Relaxed structures from a DFT study of these cases:
- Ti on Al's site in CuAl2 (I4/mcm)
- Ti on Cu's site in CuAl2 (I4/mcm)

They can include metastable forms and reference structures, such as a clean host or a free molecule. Learned potentials proposed many of the starting structures, and made any amorphous part.

A periodic cell (Al128Cu63Ti), relaxed in r2SCAN:
192
Lattice="-12.0028 0 -9.6007 0 12.0028 -9.6007 12.0028 0 -9.6007" pbc="T T T"
Al 0.962 9.953 -26.379
Al -2.05 11.041 -26.379
Al 0.957 8.056 -24.006
Al -0.959 9.957 -23.983
Al -3.947 11.046 -24.006
Al 2.046 11.044 -23.983
Cu -0.001 6.022 -22.808
Cu -3.001 9 -22.796
Cu 3.003 9.002 -22.796
Al 2.043 6.962 -21.606
Al -0.956 8.057 -21.606
Al -5.041 9.959 -21.606
Al 0.961 9.964 -21.595
Al -2.039 11.042 -21.595
Al 3.946 11.047 -21.606
Cu 0 6.014 -20.402
Cu -3.004 8.999 -20.402
Cu 3.004 8.999 -20.402
Al 1.009 2.126 -19.17
Al -0.982 3.99 -19.181
Al 2.033 5.041 -19.195
Al -3.967 5.068 -19.192
Al -2.043 6.962 -19.198
Al 3.958 6.955 -19.202
Al -5.048 8.045 -19.202
Al 6.935 8.035 -19.192
Al 0.956 8.057 -19.198
Al -6.961 9.97 -19.195
Al -0.961 9.964 -19.208
Al 5.041 9.959 -19.198
Al -9.876 10.994 -19.17
Al -3.946 11.047 -19.198
Al 2.039 11.042 -19.208
Al 8.013 11.021 -19.181
Cu 0 0 -17.973
Cu -3.008 3.029 -17.99
Cu 3.029 3.008 -17.99
Cu -6.001 6.001 -17.998
Cu 0.001 6.022 -17.995
Cu 6.001 6.001 -17.998
Cu -8.995 8.974 -17.99
Cu -3.003 9.002 -18.007
Cu 3.001 9 -18.007
Cu 8.974 8.995 -17.99
Al 2.05 0.962 -16.778
Al -0.962 2.05 -16.778
Al 5.064 2.053 -16.786
Al 0.952 3.946 -16.809
Al -5.048 3.959 -16.796
Al 3.959 5.048 -16.796
Al -2.053 5.064 -16.786
Al -9.95 6.939 -16.786
Al -3.963 6.963 -16.803
Al 2.047 6.96 -16.799
Al 8.043 6.955 -16.796
Al -6.955 8.043 -16.796
Al 5.04 8.04 -16.803
Al -0.957 8.056 -16.797
Al -5.043 9.956 -16.799
Al 0.959 9.957 -16.82
Al 6.939 9.95 -16.786
Al -2.046 11.044 -16.82
Al 3.947 11.046 -16.797
Al -8.057 11.05 -16.809
Cu 0 0 -15.582
Cu -3.007 3.004 -15.591
Cu 3.004 3.007 -15.591
Cu -6.001 6.001 -15.601
Cu 0.004 6.001 -15.601
Cu 6.001 6.001 -15.601
Cu -8.995 8.998 -15.591
Cu -3.007 8.998 -15.612
Cu 3.004 8.995 -15.612
Cu 8.998 8.995 -15.591
Cu -6.001 11.998 -15.601
Al -2.046 0.959 -14.382
Al 3.947 0.957 -14.405
Al -5.043 2.047 -14.403
Al 0.959 2.046 -14.382
Al 6.939 2.053 -14.417
Al -0.957 3.947 -14.405
Al -6.955 3.959 -14.407
Al 5.04 3.963 -14.399
Al -3.963 5.04 -14.399
Al 2.047 5.043 -14.403
Al 8.043 5.048 -14.407
Al -9.95 5.064 -14.417
Al -2.053 6.939 -14.417
Al -8.04 6.963 -14.399
Al 3.959 6.955 -14.407
Al 9.956 6.96 -14.403
Al -5.048 8.043 -14.407
Al 6.963 8.04 -14.399
Al 0.952 8.057 -14.393
Al -6.96 9.956 -14.403
Al -0.962 9.953 -14.424
Al 5.064 9.95 -14.417
Al 2.05 11.041 -14.424
Al -3.946 11.05 -14.393
Cu -5.98 0.001 -13.207
Cu 0 0 -13.198
Cu 5.98 -0.001 -13.207
Cu -8.995 3.029 -13.213
Cu -3.003 3.001 -13.196
Cu 3.001 3.003 -13.196
Cu 8.974 3.008 -13.213
Cu -6.001 6.001 -13.204
Cu 0.001 5.98 -13.207
Cu 6.001 6.001 -13.204
Cu -3.008 8.974 -13.213
Cu 3.029 8.995 -13.213
Al -9.876 1.009 -12.032
Al -3.946 0.956 -12.005
Al 2.039 0.961 -11.994
Al 8.013 0.982 -12.021
Al -6.961 2.033 -12.007
Al -0.961 2.039 -11.994
Al 5.041 2.043 -12.005
Al 10.994 2.126 -12.032
Al 0.956 3.946 -12.005
Al -11.021 3.99 -12.021
Al -5.048 3.958 -12.001
Al 6.935 3.967 -12.01
Al -2.043 5.041 -12.005
Al 3.958 5.048 -12.001
Al 9.97 5.041 -12.007
Al -8.035 5.068 -12.01
Al -3.967 6.935 -12.01
Al 2.033 6.961 -12.007
Al 8.045 6.955 -12.001
Al -6.955 8.045 -12.001
Al -0.982 8.013 -12.021
Al 5.068 8.035 -12.01
Al 1.009 9.876 -12.032
Al -5.041 9.97 -12.007
Al -2.126 10.994 -12.032
Al 3.99 11.021 -12.021
Cu -5.989 0 -10.801
Cu 0 0 -10.801
Cu 5.989 0 -10.801
Cu -8.953 3.05 -10.801
Cu -3.004 3.004 -10.801
Cu 3.004 3.004 -10.801
Cu 8.953 3.05 -10.801
Cu -6.001 6.001 -10.801
Cu 0 5.989 -10.801
Cu 6.001 6.001 -10.801
Cu -3.05 8.953 -10.801
Cu 3.05 8.953 -10.801
Al -8.013 0.982 -9.581
Al -2.039 0.961 -9.607
Al 3.946 0.956 -9.597
Al 9.876 1.009 -9.569
Al -5.041 2.043 -9.597
Al 0.961 2.039 -9.607
Al 6.961 2.033 -9.594
Al -0.956 3.946 -9.597
Al -6.935 3.967 -9.592
Al 5.048 3.958 -9.601
Al -3.958 5.048 -9.601
Al 2.043 5.041 -9.597
Al 3.967 6.935 -9.592
Al -2.033 6.961 -9.594
Al 0.982 8.013 -9.581
Al -1.009 9.876 -9.569
Cu -5.98 -0.001 -8.394
Cu 0 0 -8.403
Cu 5.98 0.001 -8.394
Cu -3.001 3.003 -8.406
Cu 3.003 3.001 -8.406
Cu -0.001 5.98 -8.394
Al -3.947 0.957 -7.197
Al 2.046 0.959 -7.22
Al 8.057 0.952 -7.209
Al -0.959 2.046 -7.22
Al 5.043 2.047 -7.199
Al 0.957 3.947 -7.197
Al -5.04 3.963 -7.202
Al -2.047 5.043 -7.199
Al 3.963 5.04 -7.202
Al -0.952 8.057 -7.209
Cu 0 0 -6.02
Cu 6.001 0.004 -6
Cu -3.004 3.007 -6.011
Cu 3.007 3.004 -6.011
Cu -0.004 6.001 -6
Al -2.05 0.962 -4.823
Al 3.946 0.952 -4.792
Al 0.962 2.05 -4.823
Al -0.952 3.946 -4.792
Cu 0 0 -3.629
Ti 0 0 -1.2

A periodic cell (Al127Cu64Ti), relaxed in r2SCAN:
192
Lattice="-12.0028 0 -9.6007 0 12.0028 -9.6007 12.0028 0 -9.6007" pbc="T T T"
Al 0.986 9.988 -26.383
Al -2.032 11.051 -26.411
Al 0.964 8.054 -24.01
Al -0.948 9.966 -24.01
Al -3.969 11.037 -24.001
Al 2.054 11.056 -23.997
Cu 0.006 6.017 -22.806
Cu -2.985 9.008 -22.806
Cu 3.004 9.004 -22.797
Cu -6.038 11.977 -22.801
Al 0.945 3.964 -21.602
Al -2.034 5.053 -21.602
Al -3.949 6.968 -21.602
Al 2.051 6.955 -21.602
Al -0.95 8.052 -21.602
Al -5.038 9.948 -21.602
Al 0.959 9.961 -21.602
Al 6.948 9.96 -21.602
Al -2.047 11.053 -21.602
Al 3.964 11.055 -21.602
Cu 0.006 6.017 -20.398
Cu -2.985 9.008 -20.398
Cu 3.004 9.004 -20.407
Cu -6.038 11.977 -20.403
Al 0.934 2.059 -19.188
Al -0.96 3.98 -19.194
Al 2.035 5.033 -19.202
Al -3.949 5.054 -19.193
Al -2.037 6.966 -19.195
Al 3.953 6.95 -19.204
Al -5.022 8.042 -19.194
Al 6.943 8.034 -19.194
Al 0.964 8.054 -19.194
Al -6.943 9.937 -19.188
Al -0.948 9.966 -19.194
Al 5.049 9.964 -19.207
Al -9.998 11.006 -19.233
Al -3.969 11.037 -19.202
Al 8.056 11.049 -19.208
Al 2.054 11.056 -19.206
Cu -0.003 0.02 -17.983
Cu -3.003 3.004 -17.998
Cu 2.994 3.002 -17.998
Cu -5.998 5.999 -17.998
Cu 0.004 6.016 -17.989
Cu 5.997 5.991 -18.004
Cu -8.982 8.999 -17.983
Cu -2.986 9.006 -17.989
Cu 3.014 9.004 -18.015
Cu 9.029 9.007 -18.018
Cu -6 11.996 -17.998
Al 2.045 0.955 -16.803
Al -0.958 2.061 -16.78
Al -5.05 3.952 -16.8
Al 0.957 3.974 -16.793
Al -2.041 5.048 -16.795
Al 3.95 5.051 -16.804
Al -9.954 6.97 -16.811
Al -3.954 6.961 -16.795
Al 2.049 6.97 -16.792
Al 8.049 6.961 -16.807
Al -6.941 8.044 -16.78
Al 5.062 8.044 -16.823
Al -0.934 8.068 -16.789
Al -5.028 9.96 -16.793
Al 0.986 9.988 -16.82
Al 6.974 9.96 -16.81
Al -8.047 11.047 -16.803
Al 3.956 11.047 -16.799
Al -2.032 11.051 -16.792
Cu 0.002 0.013 -15.587
Cu -3.011 2.996 -15.598
Cu 3 3.004 -15.6
Cu -6.006 5.991 -15.598
Cu 0.005 6.028 -15.585
Cu 6.005 5.999 -15.605
Cu -8.989 9.004 -15.587
Cu -2.974 9.007 -15.585
Cu 3.021 8.999 -15.62
Cu 9.017 9.006 -15.613
Cu 6.003 11.996 -15.605
Al -2.052 0.952 -14.399
Al 3.965 0.964 -14.398
Al -5.062 2.031 -14.399
Al 0.962 2.048 -14.396
Al 6.961 2.046 -14.403
Al -6.971 3.94 -14.399
Al -0.968 3.942 -14.409
Al 5.046 3.961 -14.403
Al -9.968 5.033 -14.401
Al -3.974 5.028 -14.396
Al 2.047 5.055 -14.395
Al 8.054 5.054 -14.41
Al -2.079 6.924 -14.41
Al -8.05 6.95 -14.399
Al 3.983 6.956 -14.412
Al 9.966 6.966 -14.408
Al -5.06 8.034 -14.409
Al 6.981 8.042 -14.408
Al 0.968 8.073 -14.378
Al 5.06 9.937 -14.415
Al -6.954 9.964 -14.396
Al -0.929 9.97 -14.378
Al -3.947 11.049 -14.395
Al 2.004 11.006 -14.369
Cu 0.002 0.003 -13.196
Cu 6.015 0.005 -13.2
Cu -9.028 2.964 -13.2
Cu -3.019 2.984 -13.198
Cu 3.006 3.015 -13.2
Cu 8.994 3.02 -13.204
Cu -6.018 5.983 -13.198
Cu -0.014 5.966 -13.205
Cu 6.021 5.993 -13.204
Cu -3.036 8.988 -13.205
Cu 3.044 8.962 -13.215
Al -3.986 0.939 -12.001
Al 2.053 0.963 -12.001
Al 8.067 0.959 -12.001
Al -6.983 2.019 -12.001
Al -0.965 2.043 -12.001
Al 5.051 2.05 -12.001
Al 11.028 2.072 -12.001
Al -5.068 3.934 -12.001
Al 0.958 3.948 -12.001
Al 6.961 3.96 -12.001
Al -8.063 5.016 -12.001
Al -2.06 5.03 -12.001
Al 3.959 5.066 -12.001
Al -3.972 6.942 -12.001
Al 2.024 6.975 -12.001
Al -1.064 7.938 -12.001
Al -6.959 8.037 -12.001
Al 5.073 8.028 -12.001
Ti 0.848 9.85 -12.001
Al -2.027 11.026 -12.001
Al 3.901 10.995 -12.001
Cu 0.002 0.003 -10.806
Cu 6.015 0.005 -10.802
Cu -9.028 2.964 -10.802
Cu -3.019 2.984 -10.804
Cu 3.006 3.015 -10.802
Cu 8.994 3.02 -10.798
Cu -6.018 5.983 -10.804
Cu -0.014 5.966 -10.797
Cu 6.021 5.993 -10.798
Cu -3.036 8.988 -10.797
Cu 3.044 8.962 -10.786
Al -8.08 0.923 -9.581
Al -2.052 0.952 -9.603
Al 3.965 0.964 -9.604
Al 9.956 0.982 -9.59
Al -5.062 2.031 -9.603
Al 0.962 2.048 -9.606
Al 6.961 2.046 -9.599
Al -6.971 3.94 -9.603
Al -0.968 3.942 -9.593
Al 5.046 3.961 -9.599
Al -3.974 5.028 -9.606
Al 2.047 5.055 -9.607
Al -2.079 6.924 -9.592
Al 3.983 6.956 -9.59
Al 0.968 8.073 -9.623
Al -0.929 9.97 -9.623
Cu 0.002 0.013 -8.414
Cu 6.005 0 -8.402
Cu -3.011 2.996 -8.404
Cu 3 3.004 -8.402
Cu 0.005 6.028 -8.417
Al -3.951 0.95 -7.203
Al 8.051 0.95 -7.198
Al 2.045 0.955 -7.199
Al -6.966 2.036 -7.207
Al 5.037 2.036 -7.194
Al -0.958 2.061 -7.222
Al -5.05 3.952 -7.202
Al 0.957 3.974 -7.209
Al -2.041 5.048 -7.207
Al 3.95 5.051 -7.198
Al -0.934 8.068 -7.212
Cu -5.998 0 -6
Cu -0.003 0.02 -6.019
Cu -3.003 3.004 -6.004
Cu 2.994 3.002 -6.004
Cu 0.004 6.016 -6.012
Al 3.923 0.923 -4.82
Al -2.046 0.982 -4.811
Al 0.934 2.059 -4.814
Al -0.96 3.98 -4.807
Cu -0.04 0.043 -3.615
Al 1.992 0.9 -2.4
Cu -0.04 0.043 -1.186
